Relaxed structures from a DFT study of gaseous ZrBr; name: zirconium monobromide

They can include metastable forms and fragments. An ion may have rearranged or come apart. Learned potentials proposed many of the starting structures.

The neutral form of ZrBr (1 Br and 1 Zr atoms, quartet), relaxed in ωB97X-D3(BJ):
2
pbc="F F F"
Zr 1.209 0.109 0.304
Br -1.209 -0.109 -0.304

The cation of ZrBr (1 Br and 1 Zr atoms, charge +1, triplet), relaxed in ωB97X-D3(BJ):
2
pbc="F F F"
Zr 1.146 0.083 0.296
Br -1.146 -0.083 -0.296

The anion of ZrBr (1 Br and 1 Zr atoms, charge -1, triplet), relaxed in ωB97X-D3(BJ):
2
pbc="F F F"
Zr 1.258 0.091 0.325
Br -1.258 -0.091 -0.325
